Relaxed structures from a DFT study of the Si-terminated fluorite NiSi2(111) / 8 O atoms per nm² / Si-terminated fluorite NiSi2(111) junction

They can include metastable forms and reference structures, such as a clean host or a free molecule. Learned potentials proposed many of the starting structures, and made any amorphous part.

The stack (Ni40O5Si80), relaxed in r2SCAN under constraints:
125
Lattice="6.5966 0 0 -3.2983 9.5214 0 0 0 39" pbc="T T F"
Si 2.199 0 6.5
Si 5.497 1.904 6.5
Si 2.199 3.809 6.5
Si -1.099 5.713 6.5
Si 2.199 7.617 6.5
Ni 0 0 7.277
Ni 3.298 1.904 7.277
Ni 0 3.809 7.277
Ni 3.298 5.713 7.277
Ni 0 7.617 7.277
Si 4.398 0 8.055
Si 1.099 1.904 8.055
Si 4.398 3.809 8.055
Si 1.099 5.713 8.055
Si -2.199 7.617 8.055
Si 0 0 9.61
Si 3.298 1.904 9.61
Si 0 3.809 9.61
Si 3.298 5.713 9.61
Si 0 7.617 9.61
Ni 4.398 0 10.387
Ni 1.099 1.904 10.387
Ni 4.398 3.809 10.387
Ni 1.099 5.713 10.387
Ni -2.199 7.617 10.387
Si 2.199 0 11.165
Si 5.497 1.904 11.165
Si 2.199 3.809 11.165
Si -1.099 5.713 11.165
Si 2.199 7.617 11.165
Si 1.105 1.9 12.741
Si 4.407 3.81 12.741
Si 1.105 5.72 12.74
Si -2.198 7.623 12.736
Si 1.103 9.52 12.743
Ni 2.206 3.809 13.45
Ni 5.505 1.898 13.461
Ni -1.093 5.727 13.459
Ni 2.202 7.622 13.476
Ni -1.096 9.516 13.46
Si 3.304 1.899 14.241
Si 0.007 3.813 14.226
Si 3.306 5.714 14.235
Si 0.014 0 14.279
Si 0.006 7.626 14.283
Si 2.211 0.001 15.94
Si 5.521 1.901 15.936
Si 2.209 3.809 15.914
Si -1.092 5.74 15.911
Si 2.22 7.631 15.94
Ni 0.008 3.826 16.435
Ni 0.031 0.002 16.515
Ni 3.312 1.912 16.453
Ni 3.309 5.707 16.455
Ni 0.013 7.636 16.521
Si 4.422 3.807 17.331
Si 1.111 5.712 17.319
Si 4.412 0.042 17.377
Si 1.13 1.94 17.376
Si -2.212 7.566 17.43
O 1.204 5.714 18.943
O 4.566 0.272 18.984
O 1.143 2.177 18.992
O 4.452 3.838 18.963
O -1.421 8.973 19.723
Si -2.212 7.583 19.988
Si 4.612 0.234 20.606
Si 1.212 2.198 20.619
Si 4.51 4.04 20.583
Si 1.239 5.936 20.558
Ni 2.365 0.267 21.384
Ni -0.999 5.99 21.356
Ni 2.384 7.828 21.363
Ni 5.639 2.146 21.509
Ni 2.328 4.061 21.501
Si 3.433 2.147 21.999
Si 0.113 4.087 21.994
Si 0.159 7.838 22.041
Si 0.148 0.223 22.073
Si 3.44 5.949 22.059
Si 2.335 0.2 23.616
Si -0.973 5.949 23.619
Si 2.332 7.828 23.62
Si 5.636 2.106 23.714
Si 2.336 4.034 23.707
Ni 0.141 0.201 24.48
Ni 3.428 2.102 24.462
Ni 0.125 4.038 24.463
Ni 3.436 5.938 24.484
Ni 0.146 7.833 24.467
Si 4.537 0.207 25.201
Si 1.232 2.121 25.191
Si 4.528 4.024 25.191
Si 1.237 5.935 25.199
Si -2.051 7.83 25.204
Si 0.142 0.214 26.77
Si 3.44 2.119 26.77
Si 0.142 4.023 26.77
Si 3.44 5.927 26.77
Si 0.142 7.832 26.77
Ni 4.539 0.214 27.548
Ni 1.241 2.119 27.548
Ni 4.539 4.023 27.548
Ni 1.241 5.927 27.548
Ni -2.057 7.831 27.548
Si 2.34 0.214 28.325
Si 5.639 2.119 28.325
Si 2.34 4.023 28.325
Si -0.958 5.927 28.325
Si 2.34 7.832 28.325
Si 4.539 0.214 29.88
Si 1.241 2.119 29.88
Si 4.539 4.023 29.88
Si 1.241 5.927 29.88
Si -2.057 7.832 29.88
Ni 2.34 0.214 30.657
Ni 5.639 2.119 30.657
Ni 2.34 4.023 30.657
Ni -0.958 5.927 30.657
Ni 2.34 7.831 30.657
Si 0.142 0.214 31.435
Si 3.44 2.119 31.435
Si 0.142 4.023 31.435
Si 3.44 5.927 31.435
Si 0.142 7.832 31.435

The stack (Ni40O5Si80), relaxed in r2SCAN under constraints:
125
Lattice="6.5966 0 0 -3.2983 9.5214 0 0 0 39" pbc="T T F"
Si 2.199 0 6.5
Si 5.497 1.904 6.5
Si 2.199 3.809 6.5
Si -1.099 5.713 6.5
Si 2.199 7.617 6.5
Ni 0 0 7.277
Ni 3.298 1.904 7.277
Ni 0 3.809 7.277
Ni 3.298 5.713 7.277
Ni 0 7.617 7.277
Si 4.398 0 8.055
Si 1.099 1.904 8.055
Si 4.398 3.809 8.055
Si 1.099 5.713 8.055
Si -2.199 7.617 8.055
Si 0 0 9.61
Si 3.298 1.904 9.61
Si 0 3.809 9.61
Si 3.298 5.713 9.61
Si 0 7.617 9.61
Ni 4.398 0 10.387
Ni 1.099 1.904 10.387
Ni 4.398 3.809 10.387
Ni 1.099 5.713 10.387
Ni -2.199 7.617 10.387
Si 2.199 0 11.165
Si 5.497 1.904 11.165
Si 2.199 3.809 11.165
Si -1.099 5.713 11.165
Si 2.199 7.617 11.165
Si 4.402 0.008 12.74
Si 1.099 1.91 12.732
Si 4.402 3.805 12.743
Si 1.105 5.709 12.743
Si -2.191 7.618 12.742
Ni 2.201 0.015 13.46
Ni 5.504 1.908 13.472
Ni 2.2 3.801 13.461
Ni -1.092 5.704 13.46
Ni 2.205 7.622 13.453
Si 3.301 5.709 14.233
Si 0.004 7.619 14.227
Si 0.005 0.004 14.255
Si 3.308 1.911 14.265
Si 0.01 3.806 14.293
Si 2.205 0.021 15.897
Si 5.528 1.913 15.942
Si 2.206 3.806 15.934
Si -1.084 5.705 15.941
Si 2.203 7.62 15.924
Ni 3.299 5.722 16.442
Ni -0.004 7.631 16.436
Ni 3.323 1.916 16.495
Ni 0.025 3.801 16.534
Ni -3.286 9.519 16.485
Si -2.187 7.609 17.342
Si 1.098 9.511 17.319
Si 1.153 1.837 17.425
Si 4.399 3.845 17.37
Si 1.109 5.746 17.38
O 4.363 0.011 18.947
O 4.262 4.034 18.985
O 1.082 5.938 19.002
O -2.216 7.61 18.974
O 0.369 3.188 19.754
Si 1.171 1.808 20.024
Si 4.312 0.18 20.567
Si 4.224 4 20.611
Si 1.035 5.964 20.629
Si -2.263 7.8 20.596
Ni -0.049 0.227 21.38
Ni 3.162 2.069 21.382
Ni -0.12 4.028 21.401
Ni 3.202 5.909 21.528
Ni -0.08 7.831 21.514
Si -1.186 5.912 22.012
Si 2.134 7.849 22.015
Si 2.107 0.192 22.093
Si 5.386 2.081 22.065
Si 2.097 3.988 22.095
Si 6.518 0.189 23.642
Si 3.212 2.069 23.639
Si -0.089 3.963 23.635
Si 3.206 5.87 23.732
Si -0.089 7.8 23.722
Ni 2.108 0.182 24.511
Ni 5.398 2.074 24.49
Ni 2.106 3.964 24.503
Ni -1.179 5.867 24.482
Ni 2.12 7.8 24.488
Si 4.307 0.178 25.223
Si 0.998 2.074 25.229
Si 4.307 3.973 25.222
Si 1.016 5.884 25.212
Si -2.281 7.789 25.213
Si 2.103 0.173 26.794
Si 5.402 2.077 26.794
Si 2.103 3.981 26.794
Si -1.195 5.886 26.794
Si 2.103 7.79 26.794
Ni 4.302 0.173 27.571
Ni 1.004 2.077 27.571
Ni 4.302 3.981 27.571
Ni 1.004 5.886 27.571
Ni -2.294 7.79 27.571
Si 6.501 0.173 28.349
Si 3.203 2.077 28.349
Si -0.095 3.981 28.349
Si 3.203 5.886 28.349
Si -0.095 7.79 28.349
Si 4.302 0.173 29.903
Si 1.004 2.077 29.903
Si 4.302 3.981 29.903
Si 1.004 5.886 29.903
Si -2.294 7.79 29.903
Ni 6.501 0.173 30.681
Ni 3.203 2.077 30.681
Ni -0.095 3.981 30.681
Ni 3.203 5.886 30.681
Ni -0.095 7.79 30.681
Si 2.103 0.173 31.458
Si 5.402 2.077 31.458
Si 2.103 3.981 31.458
Si -1.195 5.886 31.458
Si 2.103 7.79 31.458

The stack (Ni40O5Si80), relaxed in r2SCAN under constraints:
125
Lattice="6.5966 0 0 -3.2983 9.5214 0 0 0 39" pbc="T T F"
Si 2.199 0 6.5
Si 5.497 1.904 6.5
Si 2.199 3.809 6.5
Si -1.099 5.713 6.5
Si 2.199 7.617 6.5
Ni 0 0 7.277
Ni 3.298 1.904 7.277
Ni 0 3.809 7.277
Ni 3.298 5.713 7.277
Ni 0 7.617 7.277
Si 4.398 0 8.055
Si 1.099 1.904 8.055
Si 4.398 3.809 8.055
Si 1.099 5.713 8.055
Si -2.199 7.617 8.055
Si 0 0 9.61
Si 3.298 1.904 9.61
Si 0 3.809 9.61
Si 3.298 5.713 9.61
Si 0 7.617 9.61
Ni 4.398 0 10.387
Ni 1.099 1.904 10.387
Ni 4.398 3.809 10.387
Ni 1.099 5.713 10.387
Ni -2.199 7.617 10.387
Si 2.199 0 11.165
Si 5.497 1.904 11.165
Si 2.199 3.809 11.165
Si -1.099 5.713 11.165
Si 2.199 7.617 11.165
Si 1.111 1.905 12.744
Si 4.411 3.812 12.747
Si 1.108 5.721 12.739
Si -2.2 7.617 12.734
Si 1.109 9.516 12.73
Ni -1.086 9.509 13.432
Ni 5.513 1.889 13.471
Ni 2.214 3.82 13.484
Ni -1.085 5.73 13.459
Ni 2.192 7.626 13.465
Si 3.307 1.891 14.242
Si -0.004 3.819 14.213
Si 3.318 5.747 14.257
Si 0.009 7.613 14.322
Si -3.275 9.498 14.288
Si -1.069 9.516 15.801
Si 5.522 1.861 15.935
Si -1.154 5.737 15.947
Si 2.201 7.601 15.947
Si 2.168 3.746 15.96
Ni -0.035 3.802 16.409
Ni 3.314 1.863 16.463
Ni 3.225 5.643 16.462
Ni -3.221 9.477 16.532
Ni -0.048 7.636 16.577
Si 4.371 3.777 17.313
Si 1.041 5.698 17.327
Si 1.091 1.893 17.367
Si 1.202 9.503 17.375
Si -1.82 8.321 18.054
O 2.228 0.02 18.934
O 0.781 2.236 18.944
O 4.353 3.837 18.946
O 4.746 0.013 19.029
O 0.982 5.576 18.954
Si 3.446 0.031 20.058
Si -2.426 7.533 20.45
Si 0.897 1.941 20.554
Si 4.199 3.767 20.57
Si 0.892 5.699 20.578
Ni 3.08 1.855 21.415
Ni 3.094 5.685 21.419
Ni -0.218 7.633 21.377
Ni 3.143 9.501 21.367
Ni -0.218 3.818 21.499
Si 5.283 1.872 21.989
Si 1.993 3.787 21.985
Si -1.314 5.724 21.987
Si 1.979 7.618 21.977
Si -1.344 9.481 22.097
Si 3.044 1.876 23.644
Si 3.033 5.7 23.643
Si -0.25 7.592 23.623
Si 3.003 9.492 23.609
Si -0.272 3.773 23.694
Ni 1.935 3.785 24.446
Ni -1.368 5.694 24.445
Ni 1.931 7.594 24.45
Ni -1.392 9.487 24.448
Ni 5.231 1.867 24.462
Si 0.831 1.878 25.178
Si 4.133 3.785 25.17
Si 0.835 5.688 25.172
Si -2.474 7.586 25.182
Si 0.824 9.49 25.176
Si 5.227 1.874 26.748
Si 1.929 3.778 26.748
Si -1.37 5.682 26.748
Si 1.929 7.587 26.748
Si -1.37 9.491 26.748
Ni 0.829 1.874 27.526
Ni 4.127 3.778 27.526
Ni 0.829 5.682 27.526
Ni -2.469 7.587 27.526
Ni 0.829 9.491 27.526
Si 3.028 1.874 28.303
Si -0.27 3.778 28.303
Si 3.028 5.682 28.303
Si -0.27 7.587 28.303
Si 3.028 9.491 28.303
Si 0.829 1.874 29.858
Si 4.127 3.778 29.858
Si 0.829 5.682 29.858
Si -2.469 7.587 29.858
Si 0.829 9.491 29.858
Ni 3.028 1.874 30.635
Ni -0.27 3.778 30.635
Ni 3.028 5.682 30.635
Ni -0.27 7.587 30.635
Ni 3.028 9.491 30.635
Si 5.227 1.874 31.413
Si 1.929 3.778 31.413
Si -1.37 5.682 31.413
Si 1.929 7.587 31.413
Si -1.37 9.491 31.413

The stack (Ni40O5Si80), relaxed in r2SCAN under constraints:
125
Lattice="6.5966 0 0 -3.2983 9.5214 0 0 0 39" pbc="T T F"
Si 2.199 0 6.5
Si 5.497 1.904 6.5
Si 2.199 3.809 6.5
Si -1.099 5.713 6.5
Si 2.199 7.617 6.5
Ni 0 0 7.277
Ni 3.298 1.904 7.277
Ni 0 3.809 7.277
Ni 3.298 5.713 7.277
Ni 0 7.617 7.277
Si 4.398 0 8.055
Si 1.099 1.904 8.055
Si 4.398 3.809 8.055
Si 1.099 5.713 8.055
Si -2.199 7.617 8.055
Si 0 0 9.61
Si 3.298 1.904 9.61
Si 0 3.809 9.61
Si 3.298 5.713 9.61
Si 0 7.617 9.61
Ni 4.398 0 10.387
Ni 1.099 1.904 10.387
Ni 4.398 3.809 10.387
Ni 1.099 5.713 10.387
Ni -2.199 7.617 10.387
Si 2.199 0 11.165
Si 5.497 1.904 11.165
Si 2.199 3.809 11.165
Si -1.099 5.713 11.165
Si 2.199 7.617 11.165
Si 4.4 -0.001 12.722
Si 1.119 1.89 12.741
Si 4.415 3.828 12.743
Si 1.098 5.717 12.727
Si -2.212 7.617 12.742
Ni 5.509 1.91 13.434
Ni 2.208 3.808 13.44
Ni -1.082 5.746 13.492
Ni 2.159 7.618 13.499
Ni -1.076 9.488 13.487
Si 0.006 0 14.223
Si 3.308 1.902 14.228
Si 0.01 3.815 14.236
Si 3.301 5.71 14.237
Si -0.01 7.612 14.439
Si 5.532 1.939 15.849
Si 2.223 -0.001 15.933
Si 2.219 3.805 15.877
Si 2.171 7.63 15.927
Si -1.086 5.732 15.969
Ni 0.017 0.009 16.436
Ni 3.321 1.913 16.446
Ni 0.014 3.814 16.456
Ni 3.298 5.726 16.451
Ni 0.002 7.629 16.875
Si 4.495 0.153 17.311
Si 1.108 1.912 17.362
Si 4.398 3.791 17.356
Si 1.161 5.606 17.393
Si -2.309 7.625 17.409
O 1.094 1.735 18.995
O 4.371 3.782 18.992
O 1.272 5.295 19
O 3.912 7.587 19.02
O 1.116 9.51 18.993
Si 0.287 8.082 19.127
Si 1.037 1.799 20.629
Si 4.34 3.699 20.623
Si 1.079 5.479 20.614
Si -2.377 7.448 20.632
Ni -0.089 7.437 21.211
Ni 3.239 1.79 21.465
Ni -0.061 3.666 21.514
Ni 3.222 5.57 21.543
Ni 3.227 9.388 21.485
Si -1.143 9.37 21.947
Si 2.141 3.659 22.022
Si -1.168 5.558 22.022
Si 5.412 1.757 22.089
Si 2.074 7.487 22.058
Si -0.118 7.467 23.549
Si 3.213 1.713 23.68
Si -0.127 3.641 23.716
Si 3.171 5.571 23.737
Si 3.137 9.371 23.689
Ni -1.244 9.339 24.411
Ni 5.381 1.745 24.516
Ni 2.089 3.626 24.458
Ni -1.209 5.578 24.459
Ni 2.043 7.47 24.474
Si 0.987 1.73 25.205
Si 4.284 3.661 25.204
Si 0.976 5.55 25.203
Si -2.335 7.462 25.201
Si 0.953 9.363 25.208
Si 5.365 1.747 26.772
Si 2.067 3.652 26.772
Si -1.231 5.556 26.772
Si 2.067 7.46 26.772
Si -1.231 9.365 26.772
Ni 0.968 1.747 27.55
Ni 4.266 3.652 27.55
Ni 0.968 5.556 27.55
Ni -2.331 7.46 27.55
Ni 0.968 9.365 27.55
Si 3.166 1.747 28.327
Si -0.132 3.652 28.327
Si 3.166 5.556 28.327
Si -0.132 7.46 28.327
Si 3.166 9.365 28.327
Si 0.968 1.747 29.882
Si 4.266 3.652 29.882
Si 0.968 5.556 29.882
Si -2.331 7.46 29.882
Si 0.968 9.365 29.882
Ni 3.166 1.747 30.659
Ni -0.132 3.652 30.659
Ni 3.166 5.556 30.659
Ni -0.132 7.46 30.659
Ni 3.166 9.365 30.659
Si 5.365 1.747 31.437
Si 2.067 3.652 31.437
Si -1.231 5.556 31.437
Si 2.067 7.46 31.437
Si -1.231 9.365 31.437

The stack (Ni40O5Si80), relaxed in r2SCAN under constraints:
125
Lattice="6.5966 0 0 -3.2983 9.5214 0 0 0 39" pbc="T T F"
Si 2.199 0 6.5
Si 5.497 1.904 6.5
Si 2.199 3.809 6.5
Si -1.099 5.713 6.5
Si 2.199 7.617 6.5
Ni 0 0 7.277
Ni 3.298 1.904 7.277
Ni 0 3.809 7.277
Ni 3.298 5.713 7.277
Ni 0 7.617 7.277
Si 4.398 0 8.055
Si 1.099 1.904 8.055
Si 4.398 3.809 8.055
Si 1.099 5.713 8.055
Si -2.199 7.617 8.055
Si 0 0 9.61
Si 3.298 1.904 9.61
Si 0 3.809 9.61
Si 3.298 5.713 9.61
Si 0 7.617 9.61
Ni 4.398 0 10.387
Ni 1.099 1.904 10.387
Ni 4.398 3.809 10.387
Ni 1.099 5.713 10.387
Ni -2.199 7.617 10.387
Si 2.199 0 11.165
Si 5.497 1.904 11.165
Si 2.199 3.809 11.165
Si -1.099 5.713 11.165
Si 2.199 7.617 11.165
Si 1.108 1.913 12.743
Si 4.405 3.803 12.744
Si 1.104 5.706 12.741
Si -2.205 7.594 12.729
Si 1.11 9.515 12.717
Ni -1.089 9.501 13.397
Ni 5.498 1.887 13.487
Ni 2.22 3.825 13.499
Ni -1.095 5.695 13.496
Ni 2.195 7.61 13.48
Si 3.293 1.892 14.286
Si 0.014 3.781 14.271
Si 0.007 7.606 14.297
Si -3.292 9.508 14.264
Si 3.298 5.74 14.367
Si -1.121 9.493 15.675
Si -1.14 5.775 15.92
Si 2.157 7.655 15.92
Si 5.461 1.966 15.97
Si 2.172 3.885 15.984
Ni 6.529 0.067 16.472
Ni 3.203 1.893 16.528
Ni -0.057 3.9 16.475
Ni 3.312 5.851 16.631
Ni -0.071 7.662 16.56
Si 4.303 0.039 17.366
Si 4.344 3.831 17.379
Si 1.064 5.776 17.389
Si 1.372 1.386 17.716
Si -1.909 7.65 17.984
O -2.346 9.306 18.23
O 4.487 3.746 19.002
O 1.035 5.606 19.012
O 1.254 9.517 18.98
O 0.974 2.219 19.055
Si 4.417 3.756 20.637
Si 1.101 5.651 20.645
Si -2.164 7.515 20.551
Si 1.129 9.503 20.613
Si 1.092 1.925 20.684
Ni 3.305 1.859 21.517
Ni 3.31 5.668 21.489
Ni 0.023 7.582 21.472
Ni -3.265 9.471 21.484
Ni -0.008 3.793 21.587
Si 2.223 7.58 22.049
Si 5.511 1.857 22.065
Si 2.211 3.772 22.077
Si -1.099 5.698 22.084
Si -1.084 9.468 22.065
Si 3.303 1.857 23.738
Si 3.304 5.675 23.724
Si 0.008 7.583 23.711
Si 3.313 9.473 23.716
Si 0.005 3.775 23.787
Ni 5.505 1.853 24.53
Ni 2.21 3.768 24.537
Ni -1.099 5.692 24.532
Ni 2.201 7.577 24.517
Ni -1.094 9.472 24.532
Si 4.406 3.769 25.249
Si 1.108 1.858 25.25
Si 1.105 5.678 25.251
Si -2.201 7.582 25.258
Si 1.104 9.476 25.25
Si 5.498 1.864 26.827
Si 2.2 3.769 26.827
Si -1.098 5.673 26.827
Si 2.2 7.577 26.827
Si -1.098 9.482 26.827
Ni 1.1 1.864 27.604
Ni 4.399 3.769 27.604
Ni 1.1 5.673 27.604
Ni -2.198 7.577 27.604
Ni 1.1 9.482 27.604
Si 3.299 1.864 28.382
Si 0.001 3.769 28.382
Si 3.299 5.673 28.382
Si 0.001 7.577 28.382
Si 3.299 9.482 28.382
Si 1.1 1.864 29.937
Si 4.399 3.769 29.937
Si 1.1 5.673 29.937
Si -2.198 7.577 29.937
Si 1.1 9.482 29.937
Ni 3.299 1.864 30.714
Ni 0.001 3.769 30.714
Ni 3.299 5.673 30.714
Ni 0.001 7.577 30.714
Ni 3.299 9.482 30.714
Si 5.498 1.864 31.492
Si 2.2 3.769 31.492
Si -1.098 5.673 31.492
Si 2.2 7.577 31.492
Si -1.098 9.482 31.492

One of the parted halves (Ni20O5Si41), relaxed in r2SCAN with the first 30 atoms held:
66
Lattice="6.5966 0 0 -3.2983 9.5214 0 0 0 39" pbc="T T F"
Si 2.2 0.001 26.884
Si 5.498 1.905 26.884
Si 2.2 3.81 26.884
Si -1.098 5.714 26.884
Si 2.2 7.618 26.884
Ni 4.399 0.001 27.661
Ni 1.101 1.905 27.661
Ni 4.399 3.81 27.661
Ni 1.101 5.714 27.661
Ni -2.198 7.618 27.661
Si 0.001 0.001 28.439
Si 3.3 1.905 28.439
Si 0.001 3.81 28.439
Si 3.3 5.714 28.439
Si 0.001 7.618 28.439
Si 4.399 0.001 29.994
Si 1.101 1.905 29.994
Si 4.399 3.81 29.994
Si 1.101 5.714 29.994
Si -2.198 7.618 29.994
Ni 0.001 0.001 30.771
Ni 3.3 1.905 30.771
Ni 0.001 3.81 30.771
Ni 3.3 5.714 30.771
Ni 0.001 7.618 30.771
Si 2.2 0.001 31.548
Si 5.498 1.905 31.548
Si 2.2 3.81 31.548
Si -1.098 5.714 31.548
Si 2.2 7.618 31.548
O 4.271 0.464 18.943
O 2.798 7.99 19.025
O 1.802 1.734 19.066
O 4.163 3.184 19.073
Si 3.406 1.761 19.445
O -1.109 7.699 19.738
Si 1.774 8.941 19.926
Si 3.961 7.57 20.154
Si 1.138 1.825 20.62
Si 4.423 3.763 20.635
Si 1.207 5.616 20.7
Ni 0.144 7.619 21.234
Ni 0.037 3.785 21.433
Ni 0.03 0.011 21.523
Ni 3.369 5.708 21.453
Ni 3.284 1.956 21.667
Si 5.491 1.885 22.141
Si -1.04 5.737 22.145
Si 2.223 3.838 22.204
Si 2.222 7.617 22.182
Si -1.047 9.518 22.178
Si -0.008 7.633 23.589
Si -0.001 3.807 23.704
Si 3.325 5.701 23.726
Si 0.019 0.004 23.751
Si 3.302 1.879 23.857
Ni 2.181 7.602 24.538
Ni 5.519 1.915 24.599
Ni 2.19 3.825 24.589
Ni -1.076 5.72 24.557
Ni -1.095 9.488 24.61
Si 1.111 1.9 25.321
Si 4.41 3.819 25.312
Si 1.098 5.718 25.327
Si -2.205 7.603 25.313
Si 1.113 9.508 25.308

One of the parted halves (Ni20Si38), relaxed in r2SCAN with the first 30 atoms held:
58
Lattice="6.5966 0 0 -3.2983 9.5214 0 0 0 39" pbc="T T F"
Si 2.199 0 6.5
Si 5.497 1.904 6.5
Si 2.199 3.809 6.5
Si -1.099 5.713 6.5
Si 2.199 7.617 6.5
Ni 0 0 7.277
Ni 3.298 1.904 7.277
Ni 0 3.809 7.277
Ni 3.298 5.713 7.277
Ni 0 7.617 7.277
Si 4.398 0 8.055
Si 1.099 1.904 8.055
Si 4.398 3.809 8.055
Si 1.099 5.713 8.055
Si -2.199 7.617 8.055
Si 0 0 9.61
Si 3.298 1.904 9.61
Si 0 3.809 9.61
Si 3.298 5.713 9.61
Si 0 7.617 9.61
Ni 4.398 0 10.387
Ni 1.099 1.904 10.387
Ni 4.398 3.809 10.387
Ni 1.099 5.713 10.387
Ni -2.199 7.617 10.387
Si 2.199 0 11.165
Si 5.497 1.904 11.165
Si 2.199 3.809 11.165
Si -1.099 5.713 11.165
Si 2.199 7.617 11.165
Si 1.103 1.908 12.731
Si 4.397 3.804 12.732
Si 1.105 5.714 12.721
Si -2.2 7.624 12.733
Si 1.103 9.52 12.729
Ni -1.084 5.713 13.444
Ni 2.208 0.01 13.474
Ni 5.507 1.897 13.473
Ni 2.189 3.817 13.495
Ni 2.187 7.611 13.495
Si 3.313 1.915 14.296
Si -0.023 3.816 14.306
Si 3.328 5.715 14.28
Si -0.025 7.61 14.307
Si -3.285 9.514 14.297
Si -1.076 5.71 15.844
Si 5.506 1.908 15.892
Si 2.232 3.819 15.921
Si 2.223 7.606 15.917
Si -1.092 9.514 15.894
Ni 3.313 1.915 16.514
Ni 0.029 3.794 16.521
Ni 3.327 5.717 16.483
Ni 0.022 7.627 16.524
Ni -3.285 9.505 16.516
Si 4.411 0.022 17.295
Si 1.115 1.878 17.294
Si 1.118 5.711 17.307

One of the parted halves (Ni20O5Si42), relaxed in r2SCAN with the first 30 atoms held:
67
Lattice="6.5966 0 0 -3.2983 9.5214 0 0 0 39" pbc="T T F"
Si 2.2 0.001 26.884
Si 5.498 1.905 26.884
Si 2.2 3.81 26.884
Si -1.098 5.714 26.884
Si 2.2 7.618 26.884
Ni 4.399 0.001 27.661
Ni 1.101 1.905 27.661
Ni 4.399 3.81 27.661
Ni 1.101 5.714 27.661
Ni -2.198 7.618 27.661
Si 0.001 0.001 28.439
Si 3.3 1.905 28.439
Si 0.001 3.81 28.439
Si 3.3 5.714 28.439
Si 0.001 7.618 28.439
Si 4.399 0.001 29.994
Si 1.101 1.905 29.994
Si 4.399 3.81 29.994
Si 1.101 5.714 29.994
Si -2.198 7.618 29.994
Ni 0.001 0.001 30.771
Ni 3.3 1.905 30.771
Ni 0.001 3.81 30.771
Ni 3.3 5.714 30.771
Ni 0.001 7.618 30.771
Si 2.2 0.001 31.548
Si 5.498 1.905 31.548
Si 2.2 3.81 31.548
Si -1.098 5.714 31.548
Si 2.2 7.618 31.548
Si 0.108 2.009 17.773
O 5.361 1.595 18.635
O 1.265 2.012 18.969
O 0.764 8.995 18.972
O 0.792 6.265 19.084
O -1.615 7.658 19.059
Si -0.012 7.66 19.449
Si 4.778 0.672 19.873
Si 1.184 1.902 20.612
Si -2.245 7.655 20.63
Si 4.436 3.85 20.72
Si 1.089 5.734 20.662
Ni 6.558 0.041 21.416
Ni 3.39 1.893 21.431
Ni 0.04 3.813 21.502
Ni 3.285 5.727 21.472
Ni -0.085 7.544 21.671
Si 2.214 0.011 22.086
Si 2.241 3.775 22.13
Si 2.141 7.664 22.117
Si 5.539 1.926 22.196
Si -1.13 5.664 22.224
Si 0.008 0.006 23.686
Si 3.317 1.89 23.706
Si 3.291 5.733 23.732
Si 0.014 3.809 23.755
Si 0.006 7.624 23.863
Ni 2.189 0.026 24.58
Ni 5.51 1.913 24.58
Ni 2.213 3.807 24.556
Ni -1.11 5.691 24.605
Ni 2.222 7.631 24.591
Si 4.404 0.014 25.3
Si 1.104 1.913 25.316
Si 4.392 3.798 25.325
Si 1.112 5.714 25.307
Si -2.193 7.628 25.316

One of the parted halves (Ni20Si39), relaxed in r2SCAN with the first 30 atoms held:
59
Lattice="6.5966 0 0 -3.2983 9.5214 0 0 0 39" pbc="T T F"
Si 2.199 0 6.5
Si 5.497 1.904 6.5
Si 2.199 3.809 6.5
Si -1.099 5.713 6.5
Si 2.199 7.617 6.5
Ni 0 0 7.277
Ni 3.298 1.904 7.277
Ni 0 3.809 7.277
Ni 3.298 5.713 7.277
Ni 0 7.617 7.277
Si 4.398 0 8.055
Si 1.099 1.904 8.055
Si 4.398 3.809 8.055
Si 1.099 5.713 8.055
Si -2.199 7.617 8.055
Si 0 0 9.61
Si 3.298 1.904 9.61
Si 0 3.809 9.61
Si 3.298 5.713 9.61
Si 0 7.617 9.61
Ni 4.398 0 10.387
Ni 1.099 1.904 10.387
Ni 4.398 3.809 10.387
Ni 1.099 5.713 10.387
Ni -2.199 7.617 10.387
Si 2.199 0 11.165
Si 5.497 1.904 11.165
Si 2.199 3.809 11.165
Si -1.099 5.713 11.165
Si 2.199 7.617 11.165
Si 4.406 0.003 12.732
Si 1.101 1.906 12.723
Si 4.396 3.811 12.728
Si 1.097 5.715 12.727
Si -2.197 7.619 12.724
Ni 2.194 0.002 13.461
Ni 5.507 1.914 13.473
Ni 2.197 3.812 13.493
Ni -1.101 5.714 13.494
Ni 2.209 7.612 13.474
Si 0 0.001 14.293
Si 3.315 1.886 14.285
Si -0.005 3.802 14.309
Si 3.294 5.724 14.309
Si 0.017 7.64 14.284
Si 2.222 0.001 15.881
Si 5.488 1.893 15.905
Si 2.203 3.822 15.867
Si -1.093 5.7 15.868
Si 2.191 7.629 15.903
Ni 3.276 1.939 16.514
Ni -0.021 7.584 16.512
Ni -3.293 9.52 16.513
Ni 0.028 3.827 16.574
Ni 3.328 5.695 16.573
Si 1.109 1.863 17.291
Si 4.405 3.781 17.275
Si 1.108 5.739 17.276
Si -2.189 7.656 17.289
